Relaxed point defects in ScGa7N8 (Cm)

Each is one defect in a periodic cell, named by the atoms that it adds and removes. Nearby atoms may have rearranged, and its site needn't be the most stable one. Unless it was free, the lattice is the bulk crystal's, which may come from another functional.

One interstitial H atom (Ga28HN32Sc4, charge +1), loosely relaxed in r2SCAN:
65
Lattice="-5.2125 6.4452 5.5856 5.2125 6.4452 -5.5856 -5.2211 6.4452 -5.5887" pbc="T T T"
Ga -0.026 11.248 -8.378
Ga -2.624 9.643 -7.453
N -0.691 9.644 -7.541
Ga -2.571 12.888 -7.441
N -0.608 12.888 -7.435
N -3.158 6.444 -5.581
Ga 0.017 6.443 -5.578
N 1.997 6.443 -5.571
Ga -5.208 9.662 -5.554
N -3.222 9.665 -5.574
Sc -0.032 9.667 -5.604
N 2.043 9.667 -5.583
N -3.22 12.889 -5.602
Ga -5.207 16.114 -5.554
N -3.222 16.112 -5.575
Ga -0.015 12.888 -5.548
Ga -2.611 8.049 -4.632
N -0.652 7.985 -4.587
N -5.871 8.123 -4.605
Ga 2.624 8.068 -4.641
N -5.863 11.246 -4.637
Ga -2.617 11.296 -4.636
N -0.669 11.339 -4.607
N -5.864 14.531 -4.638
Ga -2.617 14.481 -4.635
N -5.872 17.654 -4.605
H -1.045 6.438 -3.12
Ga 0.072 4.703 -2.813
N -3.27 4.813 -2.778
N 1.988 4.832 -2.773
Ga -5.238 8.082 -2.792
N -3.269 8.074 -2.777
N 1.988 8.054 -2.773
Ga 0.071 8.181 -2.813
Ga -5.214 11.28 -2.808
N -3.256 11.267 -2.786
Ga -0.006 11.313 -2.792
Ga -5.213 14.497 -2.809
N -3.255 14.51 -2.785
N -0.767 6.443 -2.128
N -5.903 9.686 -1.956
Ga -2.586 3.213 -1.855
Ga -7.836 9.688 -1.868
Ga -2.586 9.675 -1.854
Ga -7.789 12.888 -1.855
N -5.824 12.889 -1.856
Ga -2.636 12.888 -1.877
N -0.694 12.888 -1.933
N -0.612 3.195 -1.838
Ga -2.799 6.443 -1.841
N -0.613 9.69 -1.838
Sc -0.067 6.443 -0.1
N -3.227 6.442 0.035
Sc -5.245 9.665 -0.018
N -3.17 9.664 0.004
Sc -0.013 12.888 -0.001
Ga -2.589 11.264 0.944
Ga -2.597 4.811 0.963
N -5.881 7.992 0.979
Ga -2.598 8.074 0.962
Ga -7.824 11.282 0.954
N -5.866 11.347 0.999
N -3.254 4.848 2.806
Ga -5.219 8.018 2.794
N -3.254 8.038 2.805

One interstitial H atom (Ga28HN32Sc4, charge -1), loosely relaxed in r2SCAN:
65
Lattice="-5.2125 6.4452 5.5856 5.2125 6.4452 -5.5856 -5.2211 6.4452 -5.5887" pbc="T T T"
Ga -0.022 11.263 -8.376
Ga -2.648 9.664 -7.476
N -0.705 9.677 -7.532
Ga -2.584 12.893 -7.458
Ga -2.67 16.1 -7.465
N -0.617 12.882 -7.449
N 2.05 6.483 -5.561
Sc -0.018 9.63 -5.599
N -3.215 9.658 -5.588
N 2.055 9.674 -5.577
Sc -5.226 12.873 -5.561
N -3.154 12.893 -5.602
N -3.25 16.114 -5.577
Ga -5.205 9.675 -5.537
Ga -2.576 11.288 -4.664
N -0.647 7.942 -4.628
Ga -2.591 8.023 -4.644
N -5.86 8.118 -4.61
Ga 2.629 8.083 -4.621
N -5.856 11.211 -4.558
N -0.633 11.33 -4.639
Ga -2.588 14.498 -4.644
N -5.864 14.562 -4.615
N -5.875 17.653 -4.61
N -3.279 4.819 -2.762
Ga -0.025 4.849 -2.763
N 1.947 4.846 -2.788
Ga -0.021 8.018 -2.807
N 1.938 8.034 -2.786
Ga -5.224 8.059 -2.797
N -3.255 8.064 -2.785
N -3.211 11.266 -2.842
Ga -0.012 11.291 -2.813
Ga -5.23 14.532 -2.801
N -3.258 14.518 -2.786
Ga -5.194 11.259 -2.671
N -5.972 9.605 -1.973
N -0.691 12.892 -1.969
Ga -2.639 6.443 -1.862
N -0.698 6.448 -1.903
Ga -2.579 9.677 -1.862
N -0.608 9.663 -1.877
Ga -7.822 12.902 -1.866
Ga -2.636 12.882 -1.885
N -5.889 12.959 -1.895
Ga -2.577 3.222 -1.849
N -0.611 3.218 -1.827
H -4.563 11.289 -0.923
Sc -5.217 9.763 -0.056
N -3.22 6.436 0.021
Ga -5.21 6.46 0.017
N -3.12 9.628 0.009
Ga -0.011 9.66 0.006
Ga -5.18 12.773 -0.036
N -8.418 12.885 -0.008
Sc -0.053 12.888 -0.022
Ga -2.606 11.26 0.936
Ga -2.579 4.818 0.969
N -5.863 8.012 0.96
Ga -2.589 8.053 0.957
Ga -7.854 11.291 0.967
N -5.946 11.339 1.063
N -3.267 4.844 2.806
Ga -5.229 8.056 2.772
N -3.274 8.052 2.795

One interstitial H atom (Ga56HN64Sc8, atomic moments summing to 0.7 μB), loosely relaxed in r2SCAN:
129
Lattice="-10.4336 -6.4452 -0.0031 10.4336 -6.4452 0.0031 0.0086 -6.4452 11.1743" pbc="T T T"
Ga 0.018 -9.669 0.026
N 2.008 -9.669 0.01
Ga -5.198 -6.446 0.022
N -3.208 -6.447 0.012
Sc -0.004 -6.446 0.006
Ga 5.237 -6.443 0.023
N 7.226 -6.444 0.014
Sc 10.432 -6.446 0.005
Sc -5.217 -3.224 -0.002
Ga 0.017 -3.223 0.023
N 2.007 -3.221 0.011
Sc 5.216 -3.221 0.002
Ga -7.801 -8.043 0.948
Ga 2.641 -8.042 0.935
Ga 2.635 -4.845 0.949
Ga -2.582 -11.266 0.952
Ga 2.635 -11.292 0.951
N -0.639 -11.218 0.983
Ga -2.579 -8.071 0.956
N -0.635 -8.122 0.99
Ga 7.853 -8.069 0.953
N -5.858 -7.992 0.982
N 4.583 -7.991 0.983
N -5.856 -4.898 0.982
N 4.577 -4.897 0.985
Ga -2.582 -4.821 0.951
N -0.639 -4.768 0.983
N -0.638 -1.676 0.986
N -3.243 -11.293 2.8
Ga 0.009 -11.267 2.798
N 1.976 -11.265 2.803
N -8.454 -8.068 2.8
Ga 0.012 -8.076 2.817
N 1.998 -8.065 2.785
Ga -5.207 -8.039 2.796
N -3.245 -8.046 2.803
Ga 5.235 -8.039 2.798
N 7.197 -8.046 2.804
Ga 5.23 -4.85 2.799
Ga -5.203 -4.849 2.796
N -3.242 -4.843 2.8
Ga 0.01 -4.813 2.797
N 1.977 -4.823 2.801
Ga 0.015 -1.628 2.8
N -0.694 -9.685 3.644
N -5.893 -6.443 3.648
Ga -2.556 -12.891 3.722
N -0.59 -12.894 3.73
Ga 2.597 -12.889 3.711
Ga -7.774 -9.669 3.72
N -5.809 -9.668 3.73
Ga -2.629 -9.672 3.71
Ga 2.67 -9.67 3.723
N 4.632 -9.667 3.732
Ga 7.817 -9.669 3.713
Ga -2.566 -6.443 3.721
N -0.609 -6.427 3.722
Ga 2.612 -6.438 3.709
N 4.55 -6.445 3.652
N -0.673 -3.22 3.652
H 0.93 -8.068 4.681
Sc -5.215 -12.887 5.588
N -3.142 -12.89 5.581
Ga 0.021 -12.892 5.609
N 2.011 -12.892 5.597
Sc 5.213 -12.89 5.588
N -8.359 -9.664 5.579
Ga -5.196 -9.667 5.61
N -3.21 -9.668 5.598
Sc -0.01 -9.66 5.586
N 2.09 -9.678 5.59
Ga 5.242 -9.669 5.613
N 7.231 -9.67 5.6
Ga 0.017 -6.464 5.607
N -3.151 -6.446 5.58
N 2.033 -6.429 5.608
Sc 0 -3.228 5.587
Ga -2.578 -14.489 6.538
Ga 2.638 -14.513 6.54
Ga -7.789 -11.252 6.546
Ga -2.577 -11.291 6.538
Ga 2.639 -11.278 6.548
Ga 7.859 -11.297 6.54
Ga 2.652 -8.069 6.546
Ga -2.593 -8.043 6.545
N -0.634 -14.44 6.573
N -0.634 -11.351 6.578
N -5.849 -11.211 6.575
N 4.582 -11.215 6.576
N -5.852 -8.12 6.573
N 4.592 -8.12 6.576
N -0.661 -7.994 6.596
N -0.631 -4.903 6.572
N -3.229 -14.513 8.39
Ga 0.02 -14.484 8.387
N 1.984 -14.491 8.391
N -8.45 -11.29 8.391
Ga -5.195 -11.261 8.387
N -3.231 -11.269 8.39
Ga 0.019 -11.294 8.391
N 1.982 -11.29 8.394
Ga 5.238 -11.261 8.389
N 7.202 -11.269 8.392
Ga -5.202 -8.072 8.389
N -3.242 -8.068 8.396
Ga 5.241 -8.073 8.391
Ga 0.015 -8.039 8.392
N 1.982 -8.046 8.391
Ga 0.02 -4.853 8.388
N -0.668 -12.891 9.242
N -5.888 -9.668 9.239
N 4.549 -9.667 9.241
N -0.669 -6.444 9.245
Ga -2.55 -16.115 9.311
N -0.585 -16.112 9.318
Ga 2.602 -16.113 9.3
Ga -7.767 -12.891 9.309
N -5.801 -12.89 9.317
Ga -2.611 -12.891 9.3
Ga 2.664 -12.89 9.311
N 4.629 -12.888 9.32
Ga 7.821 -12.891 9.302
Ga -2.551 -9.668 9.311
N -0.586 -9.667 9.322
Ga 2.605 -9.668 9.3
N -3.136 -16.112 11.169
N -8.354 -12.89 11.166
N 2.078 -12.888 11.166
N -3.137 -9.668 11.168

One interstitial Li atom (Ga56LiN64Sc8, charge +1), relaxed in r2SCAN:
129
Lattice="-10.4336 -6.4452 -0.0031 10.4336 -6.4452 0.0031 0.0086 -6.4452 11.1743" pbc="T T T"
Ga 0.022 -9.668 0.014
N 2.011 -9.668 0.005
Ga -5.229 -6.459 0.006
Sc -0.003 -6.436 0
Ga 5.204 -6.431 0.009
N -3.124 -3.222 0.022
Sc -0.003 -0.009 0
Ga 2.634 -11.29 0.947
Ga -7.797 -8.041 0.944
Ga 2.634 -8.046 0.947
Ga 7.772 -7.969 0.897
Ga -2.66 -4.921 0.895
Ga 2.636 -4.849 0.947
Ga -2.58 -11.246 0.951
N -0.637 -11.22 0.977
Ga -2.58 -8.089 0.951
N -0.637 -8.116 0.977
N -5.863 -7.997 0.982
N 4.583 -7.989 0.977
N -5.85 -4.901 0.974
N 4.571 -4.892 0.984
N -0.666 -4.746 0.996
N -0.666 -1.699 0.996
Li -1.434 -3.219 1.845
Ga 0.058 -14.46 2.828
N -3.239 -11.292 2.796
Ga 0.019 -11.252 2.794
N 1.982 -11.267 2.798
N -8.441 -8.064 2.799
Ga 0.019 -8.083 2.794
N 1.982 -8.068 2.798
N 7.209 -8.057 2.791
Ga -5.203 -8.039 2.794
N -3.239 -8.043 2.796
Ga 5.229 -8.039 2.795
Ga -5.205 -4.85 2.792
Ga 0.058 -4.875 2.828
Ga 5.231 -4.85 2.797
N -3.225 -4.834 2.788
N 1.993 -4.826 2.802
N -0.675 -9.668 3.646
N -5.882 -6.442 3.645
N 4.551 -6.448 3.648
N -0.702 -3.222 3.612
Ga -2.557 -12.886 3.722
N -0.591 -12.874 3.736
Ga 2.611 -12.88 3.713
Ga -7.762 -9.668 3.724
N -5.804 -9.668 3.726
Ga -2.619 -9.668 3.708
Ga 2.663 -9.667 3.721
N 4.635 -9.667 3.729
N -0.591 -6.461 3.736
Ga 2.611 -6.455 3.713
Ga -2.557 -6.45 3.723
Ga 7.739 -9.669 3.807
N -3.141 -12.892 5.577
Ga 0.026 -12.888 5.616
N 2.012 -12.892 5.593
N -8.368 -9.668 5.573
Ga -5.193 -9.668 5.607
N -3.204 -9.668 5.593
Sc 0.003 -9.668 5.582
N 2.076 -9.668 5.577
Ga 5.212 -9.667 5.622
N 7.207 -9.668 5.642
Sc -5.215 -6.447 5.584
N -3.141 -6.444 5.577
Ga 0.026 -6.449 5.616
N 2.012 -6.444 5.593
Sc 5.219 -6.444 5.586
Sc -0.002 -3.223 5.568
Ga -2.576 -14.478 6.548
Ga 2.638 -14.516 6.536
Ga -7.795 -11.265 6.533
Ga -2.579 -11.29 6.535
Ga 2.635 -11.268 6.535
Ga 2.635 -8.068 6.536
Ga -2.579 -8.046 6.535
N -0.634 -14.444 6.564
N -0.637 -11.345 6.568
Ga 7.857 -11.303 6.551
N -5.853 -11.212 6.567
N 4.575 -11.218 6.571
N -5.853 -8.123 6.566
N 4.575 -8.117 6.571
N -0.637 -7.991 6.569
N -0.634 -4.892 6.564
N -3.238 -14.516 8.384
Ga 0.021 -14.489 8.383
N 1.98 -14.491 8.384
N -8.453 -11.29 8.381
Ga -5.203 -11.261 8.38
N -3.236 -11.265 8.39
Ga 0.019 -11.302 8.375
N 1.978 -11.291 8.385
Ga 5.231 -11.263 8.382
N 7.196 -11.265 8.387
Ga -5.203 -8.074 8.38
N -3.236 -8.07 8.39
Ga 5.231 -8.072 8.382
Ga 0.019 -8.033 8.375
N 1.978 -8.045 8.385
Ga 0.021 -4.846 8.383
N -0.671 -12.892 9.241
N -5.887 -9.668 9.236
N 4.549 -9.667 9.232
N -0.671 -6.443 9.241
Ga -2.551 -16.113 9.306
N -0.589 -16.113 9.314
Ga 2.601 -16.113 9.291
Ga -7.776 -12.89 9.299
N -5.812 -12.891 9.307
Ga -2.615 -12.898 9.272
Ga 2.658 -12.891 9.302
N 4.621 -12.89 9.31
Ga 7.818 -12.883 9.276
Ga -2.553 -9.668 9.31
N -0.589 -9.668 9.298
Ga 2.611 -9.668 9.277
Ga 0.074 -9.668 11.125
N -3.138 -16.113 11.162
N -8.36 -12.891 11.163
N -3.227 -12.938 11.152
N 2.074 -12.89 11.166
N 7.206 -12.842 11.155
Sc -5.21 -9.668 11.166
N 2.027 -9.668 11.173
Sc 5.223 -9.667 11.168

One interstitial Na atom (Ga28N32NaSc4, charge +1), loosely relaxed in r2SCAN:
65
Lattice="-5.2125 6.4452 5.5856 5.2125 6.4452 -5.5856 -5.2211 6.4452 -5.5887" pbc="T T T"
Ga -0.117 11.415 -8.288
Ga -2.644 9.663 -7.462
N -0.687 9.663 -7.549
Ga -2.648 16.109 -7.482
Ga -2.635 12.905 -7.445
N -0.669 12.973 -7.398
N 1.99 6.436 -5.575
N -3.196 6.456 -5.594
Ga -5.211 9.664 -5.557
N -3.229 9.664 -5.581
Sc -0.034 9.663 -5.598
N 2.037 9.664 -5.567
N -3.194 12.872 -5.595
N -3.251 16.109 -5.612
Ga 0.008 6.423 -5.546
Ga -2.566 14.426 -4.663
Ga -2.615 8.044 -4.645
N -0.672 7.976 -4.637
N -5.887 8.119 -4.608
Ga 2.605 8.063 -4.629
N -5.886 11.21 -4.609
Ga -2.615 11.284 -4.645
N -0.672 11.353 -4.638
N -5.868 14.578 -4.596
N -5.868 17.642 -4.598
Na -4.285 16.107 -3.725
N -3.276 4.849 -2.762
Ga -0.004 4.843 -2.778
N 1.961 4.842 -2.783
Ga -0.02 8.021 -2.834
N 1.934 8.044 -2.791
Ga -5.236 8.096 -2.802
N -3.28 8.061 -2.799
Ga -5.236 11.233 -2.803
N -3.28 11.267 -2.799
Ga -0.019 11.307 -2.835
N -3.276 14.479 -2.762
Ga -5.332 14.356 -2.7
N -0.668 9.664 -1.968
N -0.694 6.449 -1.946
Ga -2.633 6.462 -1.873
N -5.922 9.664 -1.938
Ga -2.628 9.664 -1.898
Ga -7.849 12.866 -1.858
Ga -2.634 12.867 -1.873
N -0.694 12.879 -1.948
Ga -2.54 3.219 -1.792
N -0.6 3.219 -1.842
N -5.883 12.798 -1.811
Ga -0.123 9.665 -0.166
N -3.223 6.447 0.01
Sc -0.042 6.443 -0.003
Ga -5.204 6.46 0.039
Sc -5.226 9.665 -0.012
N -3.149 9.664 -0.019
Sc -0.043 12.887 -0.005
Ga -7.78 11.346 0.924
Ga -2.607 4.821 0.956
N -5.861 8 0.993
Ga -2.601 8.069 0.951
N -5.862 11.328 0.993
Ga -2.601 11.259 0.952
N -3.278 4.837 2.794
Ga -5.216 8.041 2.808
N -3.25 8.039 2.803

One interstitial P atom (Ga28N32PSc4, charge -3), loosely relaxed in r2SCAN:
65
Lattice="-5.2125 6.4452 5.5856 5.2125 6.4452 -5.5856 -5.2211 6.4452 -5.5887" pbc="T T T"
Ga 0.039 11.317 -8.402
N -0.65 9.77 -7.686
Ga -2.541 9.584 -7.512
Ga -2.526 12.865 -7.469
N -0.578 12.893 -7.464
Ga -2.784 16.062 -7.434
Sc -0.083 9.379 -5.762
N 2.014 6.433 -5.574
Ga -5.16 9.613 -5.584
N -3.165 9.601 -5.612
N 2.012 9.61 -5.608
Ga 0.031 12.832 -5.596
N -3.086 12.868 -5.635
N -3.219 6.4 -5.503
Sc -5.181 12.974 -5.507
N -3.265 16.096 -5.522
Ga -5.24 16.183 -5.54
Ga -0.004 6.405 -5.419
N -5.885 11.154 -4.817
Ga -2.472 11.237 -4.749
N -0.561 11.208 -4.75
N -5.937 14.675 -4.663
Ga -2.55 7.99 -4.612
N -5.872 8.121 -4.574
Ga 2.61 8.062 -4.623
Ga -2.56 14.459 -4.635
N -5.879 17.737 -4.623
N -0.659 7.965 -4.368
Ga -4.823 11.885 -3.28
N -3.002 11.226 -2.892
Ga -0.043 11.241 -2.888
Ga -5.166 14.395 -2.869
N 1.983 4.815 -2.758
N 1.938 7.985 -2.778
Ga -5.203 8.068 -2.771
N -3.257 8.063 -2.752
N -3.162 14.552 -2.781
N -3.226 4.831 -2.745
Ga -0.006 8.029 -2.656
Ga 0.029 4.838 -2.61
N -0.663 12.843 -1.974
Ga -2.564 9.665 -1.86
Ga -2.601 12.886 -1.902
N -0.57 3.142 -1.836
Ga -2.539 3.221 -1.843
Ga -2.605 6.442 -1.844
N -0.684 6.44 -1.826
N -0.592 9.687 -1.81
Ga -7.703 12.834 -1.769
N -6.082 9.383 -1.74
P -5.942 11.144 -1.603
N -6.047 13.791 -1.284
N -3.213 6.424 0.018
N -3.153 9.677 -0.003
Sc -0.025 12.92 -0.032
Sc -5.203 9.707 0.159
Ga -2.596 4.759 0.94
Ga -2.608 8.053 0.947
N -5.845 7.911 0.984
Ga -7.781 11.273 0.992
Ga -2.592 11.266 0.966
N -5.872 11.339 1.246
N -3.333 4.794 2.75
Ga -5.189 7.987 2.782
N -3.253 7.988 2.785

One interstitial P atom (Ga28N32PSc4, charge -1), loosely relaxed in r2SCAN:
65
Lattice="-5.2125 6.4452 5.5856 5.2125 6.4452 -5.5856 -5.2211 6.4452 -5.5887" pbc="T T T"
Ga -0.037 11.269 -8.327
N -0.65 9.641 -7.496
Ga -2.55 12.89 -7.457
Ga -2.584 9.621 -7.417
N -0.603 12.909 -7.444
P 1.901 6.961 -5.909
N -3.273 6.448 -5.59
Sc 0.149 9.459 -5.606
Ga -5.155 9.72 -5.556
N -3.2 9.655 -5.579
N 2.212 9.787 -5.577
Sc -5.113 12.907 -5.575
N -3.052 12.897 -5.595
N -3.312 16.148 -5.636
Ga -2.498 14.593 -4.783
Ga -2.498 11.249 -4.705
N -0.558 11.246 -4.708
Ga -2.698 8.045 -4.593
N -5.778 11.268 -4.582
N -5.799 14.531 -4.571
N -5.893 17.676 -4.597
N -0.769 7.938 -4.534
N -5.712 8.204 -4.517
Ga 2.811 8.301 -4.458
N -3.165 14.629 -2.991
Ga 0.085 11.238 -2.889
N -3.174 11.264 -2.863
Ga -0.023 4.839 -2.765
Ga 0.01 8.027 -2.778
N -3.323 4.846 -2.709
N 1.968 4.801 -2.698
Ga -5.156 8.105 -2.692
N -3.227 8.073 -2.729
N 1.993 8.09 -2.708
Ga -5.153 11.309 -2.747
Ga -5.134 14.484 -2.747
Ga -2.414 12.965 -2.266
N -0.512 12.886 -2.121
Ga -2.524 3.244 -1.883
Ga -2.604 6.448 -1.85
N -0.655 6.442 -1.894
N -5.859 9.716 -1.881
Ga -2.519 9.684 -1.863
N -0.572 9.681 -1.887
Ga -7.874 12.89 -1.876
N -5.921 12.886 -1.856
N -0.564 3.194 -1.828
Ga -7.807 9.732 -1.836
Sc -0.186 12.95 -0.06
Ga -5.168 6.436 0.008
N -3.189 6.427 0.014
N -2.991 9.469 -0.01
Ga -0.041 9.648 0.008
Sc -5.049 9.882 0.006
N -3.939 11.911 0.079
Ga -5.687 12.737 0.12
Ga -2.495 4.894 0.947
N -5.768 8.071 0.866
Ga -2.505 7.959 0.969
Ga -8.043 11.254 1.007
Ga -2.592 11.02 1.066
N -6.183 11.187 1.156
Ga -5.141 8.104 2.693
N -3.195 4.836 2.765
N -3.207 8.06 2.788

One interstitial P atom (Ga28N32PSc4, charge +1), loosely relaxed in r2SCAN:
65
Lattice="-5.2125 6.4452 5.5856 5.2125 6.4452 -5.5856 -5.2211 6.4452 -5.5887" pbc="T T T"
Ga -0.025 11.281 -8.356
N -0.677 9.663 -7.547
Ga -2.603 9.625 -7.443
Ga -2.562 12.866 -7.448
N -0.609 12.878 -7.431
Sc 0.118 9.506 -5.65
Ga -5.231 9.64 -5.561
N -3.257 9.635 -5.606
N 2.197 9.664 -5.55
Sc -5.175 12.877 -5.588
N -3.109 12.86 -5.605
N -3.257 16.129 -5.644
N -2.939 6.424 -5.545
Ga -0.705 6.387 -5.202
N 1.616 6.4 -4.964
Ga -2.508 14.522 -4.821
Ga -2.507 11.224 -4.747
N -0.562 11.257 -4.669
N -5.834 8.043 -4.598
N -5.812 11.212 -4.595
N -5.854 14.561 -4.64
N -5.85 17.709 -4.624
N -0.783 8.089 -4.452
Ga 2.665 8.105 -4.475
Ga -2.69 8.154 -4.531
N -3.158 14.648 -3.053
N -3.16 11.182 -2.919
Ga -5.12 14.631 -2.891
Ga -5.217 8.038 -2.75
Ga -5.103 11.187 -2.818
Ga 0.065 11.252 -2.847
N -3.286 4.815 -2.71
Ga 0.045 4.805 -2.724
N 1.992 4.788 -2.707
Ga 0.039 8.044 -2.727
N -3.275 8.063 -2.708
N 1.995 8.084 -2.677
Ga -2.475 12.891 -2.317
N -0.606 12.871 -1.985
Ga -2.517 3.2 -1.869
Ga -2.602 6.435 -1.858
N -0.657 6.422 -1.931
Ga -7.801 9.716 -1.871
N -5.867 9.661 -1.938
Ga -2.517 9.671 -1.858
N -0.572 9.686 -1.852
Ga -7.742 12.895 -1.887
N -0.568 3.171 -1.838
N -5.578 12.83 -1.752
P -3.979 13.483 -0.862
Sc -10.321 12.876 -0.051
Ga -5.15 6.39 0.001
N -3.171 6.438 0.014
Sc -5.16 9.671 -0.016
N -3.097 9.683 -0.001
Ga -0.007 9.681 -0.001
Ga -2.525 4.842 0.947
N -5.779 7.968 0.925
Ga -2.564 8.058 0.932
Ga -2.589 11.231 1.034
Ga -7.911 11.133 1.057
N -5.986 11.146 1.124
N -3.174 4.869 2.793
Ga -5.154 8.045 2.756
N -3.184 8.023 2.794

One interstitial P atom (Ga28N32PSc4, charge +3), loosely relaxed in r2SCAN:
65
Lattice="-5.2125 6.4452 5.5856 5.2125 6.4452 -5.5856 -5.2211 6.4452 -5.5887" pbc="T T T"
Ga 0.223 11.465 -8.256
N -0.604 9.666 -7.751
Ga -2.915 9.665 -7.452
Ga -2.606 12.922 -7.434
N -0.618 12.931 -7.423
Ga -4.949 16.111 -5.813
Sc -0.074 9.666 -5.662
N 2.003 6.448 -5.584
Ga 0.006 6.456 -5.551
N -3.215 9.667 -5.567
N 2.005 9.667 -5.595
N -3.203 12.907 -5.581
N -3.062 16.112 -5.611
Ga -5.217 9.666 -5.544
Ga -2.606 8.03 -4.647
N -0.655 8.013 -4.64
N -5.867 8.094 -4.633
Ga 2.617 8.078 -4.644
N -5.866 11.239 -4.632
Ga -2.606 11.303 -4.647
N -0.655 11.32 -4.641
Ga -2.544 14.457 -4.634
N -5.789 14.765 -4.502
N -5.795 17.457 -4.502
P -6.458 16.109 -3.729
N -3.128 4.849 -2.761
Ga 0.023 8.043 -2.838
N 1.972 8.049 -2.804
Ga -5.193 8.091 -2.819
N -3.241 8.064 -2.806
Ga -5.193 11.242 -2.819
N -3.241 11.269 -2.806
Ga 0.023 11.288 -2.838
N -3.127 14.484 -2.761
Ga -0.063 4.886 -2.735
N 1.895 4.905 -2.735
Ga -4.989 14.312 -2.671
Ga -7.788 9.666 -1.972
N -5.882 9.666 -2.007
Ga -2.573 6.51 -1.86
N -0.658 6.506 -1.893
Ga -2.585 9.666 -1.902
N -0.6 9.666 -1.9
Ga -2.573 12.823 -1.859
N -0.658 12.825 -1.892
Ga -2.529 3.221 -1.822
N -0.582 3.221 -1.831
N -5.831 12.847 -1.837
Ga -7.818 12.854 -1.849
N -3.274 9.667 -0.092
Ga -5.206 6.432 0.034
N -3.209 6.442 0.002
Sc -0.059 6.511 0.043
Sc -5.357 9.667 -0.04
Sc -0.058 12.822 0.044
N -8.415 12.87 0.006
Ga -2.595 4.811 0.941
N -5.823 7.965 1.008
Ga -2.902 8.072 0.956
Ga -7.755 11.32 0.952
Ga -2.897 11.263 0.953
N -5.823 11.368 1.008
N -3.241 4.837 2.781
Ga -5.278 8 2.851
N -3.32 7.979 2.853

One interstitial P atom (Ga28N32PSc4, charge +5), loosely relaxed in r2SCAN:
65
Lattice="-5.2125 6.4452 5.5856 5.2125 6.4452 -5.5856 -5.2211 6.4452 -5.5887" pbc="T T T"
Ga -0.014 11.293 -8.408
N -0.701 9.687 -7.566
Ga 2.601 9.639 -7.47
Ga -2.602 9.688 -7.491
Ga -2.643 16.054 -7.466
Ga -2.591 12.842 -7.417
N -0.637 12.837 -7.439
Sc -4.142 7.67 -6.301
N -3.31 9.54 -5.565
N 2.078 9.638 -5.601
Sc -0.002 9.715 -5.611
N -3.232 12.821 -5.591
Ga -0.016 12.83 -5.571
N -3.252 16.087 -5.591
N -5.814 7.772 -4.785
Ga -2.678 14.44 -4.682
N -5.919 17.84 -4.731
N -0.517 8.029 -4.57
Ga 2.426 8.112 -4.567
N -5.934 11.214 -4.572
Ga -2.619 11.268 -4.63
N -5.919 14.641 -4.594
N -0.679 11.331 -4.52
Ga -2.419 8.103 -4.408
N -3.286 4.789 -2.791
Ga -0.03 4.833 -2.77
Ga -5.213 7.943 -2.819
Ga -5.184 11.164 -2.804
N -3.242 11.192 -2.779
Ga -5.217 14.535 -2.814
N -3.255 14.49 -2.803
N 1.922 4.811 -2.746
N -3.268 8.023 -2.731
Ga 0.018 8.002 -2.711
N 1.963 7.983 -2.745
Ga -0.014 11.227 -2.711
N -5.921 9.561 -2.056
Ga -7.624 12.706 -2.048
Ga -2.806 12.852 -1.976
N -0.718 6.405 -1.925
N -5.715 12.842 -1.917
N -0.63 3.163 -1.85
Ga -2.653 6.39 -1.846
Ga -2.585 9.616 -1.81
N -0.637 9.63 -1.828
N -0.62 12.855 -1.583
Sc -5.307 9.59 -0.082
Ga -0.165 3.338 0.02
N -3.25 6.409 0.032
Sc -0.081 6.471 0.022
N -3.237 9.601 0.015
Ga -0.003 9.693 -0.006
N -2.742 12.838 0.018
P -1.071 12.781 0.048
N -7.962 12.895 -0.025
Ga -5.776 12.852 0.022
N -5.95 7.915 0.939
Ga -2.632 8.023 0.948
Ga -2.657 4.803 0.952
Ga -2.776 11.104 1.029
Ga -7.84 11.199 0.98
N -5.853 11.237 0.998
Ga -5.367 8.071 2.661
N -3.282 4.763 2.795
N -3.33 7.953 2.882

One interstitial P atom (Ga28N32PSc4, charge -2, atomic moments summing to 0.7 μB), loosely relaxed in r2SCAN:
65
Lattice="-5.2125 6.4452 5.5856 5.2125 6.4452 -5.5856 -5.2211 6.4452 -5.5887" pbc="T T T"
Ga 0.038 11.342 -8.398
N -0.671 9.814 -7.644
Ga -2.57 9.604 -7.507
Ga -2.534 12.869 -7.469
N -0.585 12.904 -7.454
Ga -2.788 16.06 -7.436
Sc -0.068 9.409 -5.728
N 2.024 6.429 -5.569
Ga -5.159 9.598 -5.599
N -3.169 9.605 -5.609
N 2.023 9.611 -5.608
N -3.093 12.862 -5.625
Sc -5.178 12.958 -5.559
N -3.212 6.408 -5.515
N -3.269 16.095 -5.526
Ga -5.239 16.163 -5.535
Ga 0.015 6.404 -5.426
N -5.876 11.165 -4.829
Ga -2.452 11.236 -4.761
N -0.549 11.218 -4.734
Ga -2.564 7.993 -4.607
N -5.868 8.124 -4.573
Ga 2.617 8.061 -4.621
Ga -2.561 14.465 -4.646
N -5.9 14.624 -4.616
N -5.874 17.716 -4.616
N -0.666 7.962 -4.396
Ga -4.823 11.72 -3.292
N -3.001 11.238 -2.903
Ga -0.034 11.247 -2.87
N 1.972 4.821 -2.758
N 1.933 7.987 -2.781
Ga -5.21 8.073 -2.765
N -3.262 8.068 -2.752
N -3.203 14.524 -2.795
Ga -5.183 14.571 -2.821
N -3.23 4.825 -2.75
Ga -0.01 8.033 -2.681
Ga 0.017 4.834 -2.624
N -0.667 12.847 -1.966
Ga -2.549 3.213 -1.851
Ga -2.562 9.661 -1.855
Ga -2.597 12.886 -1.886
N -0.584 3.14 -1.841
Ga -2.617 6.442 -1.848
N -0.694 6.446 -1.842
N -0.595 9.679 -1.807
Ga -7.71 12.842 -1.78
N -6.085 9.393 -1.735
P -5.957 11.155 -1.582
N -5.991 13.725 -1.359
Ga -5.179 6.4 -0.004
N -3.208 6.427 0.018
N -3.128 9.664 0.005
Sc -0.024 12.909 -0.022
Sc -5.183 9.701 0.161
Ga -2.608 4.767 0.937
N -5.85 7.918 0.99
Ga -2.595 8.042 0.959
Ga -7.783 11.274 0.984
Ga -2.587 11.262 0.973
N -5.872 11.338 1.233
N -3.326 4.798 2.749
Ga -5.189 7.986 2.785
N -3.251 7.997 2.791
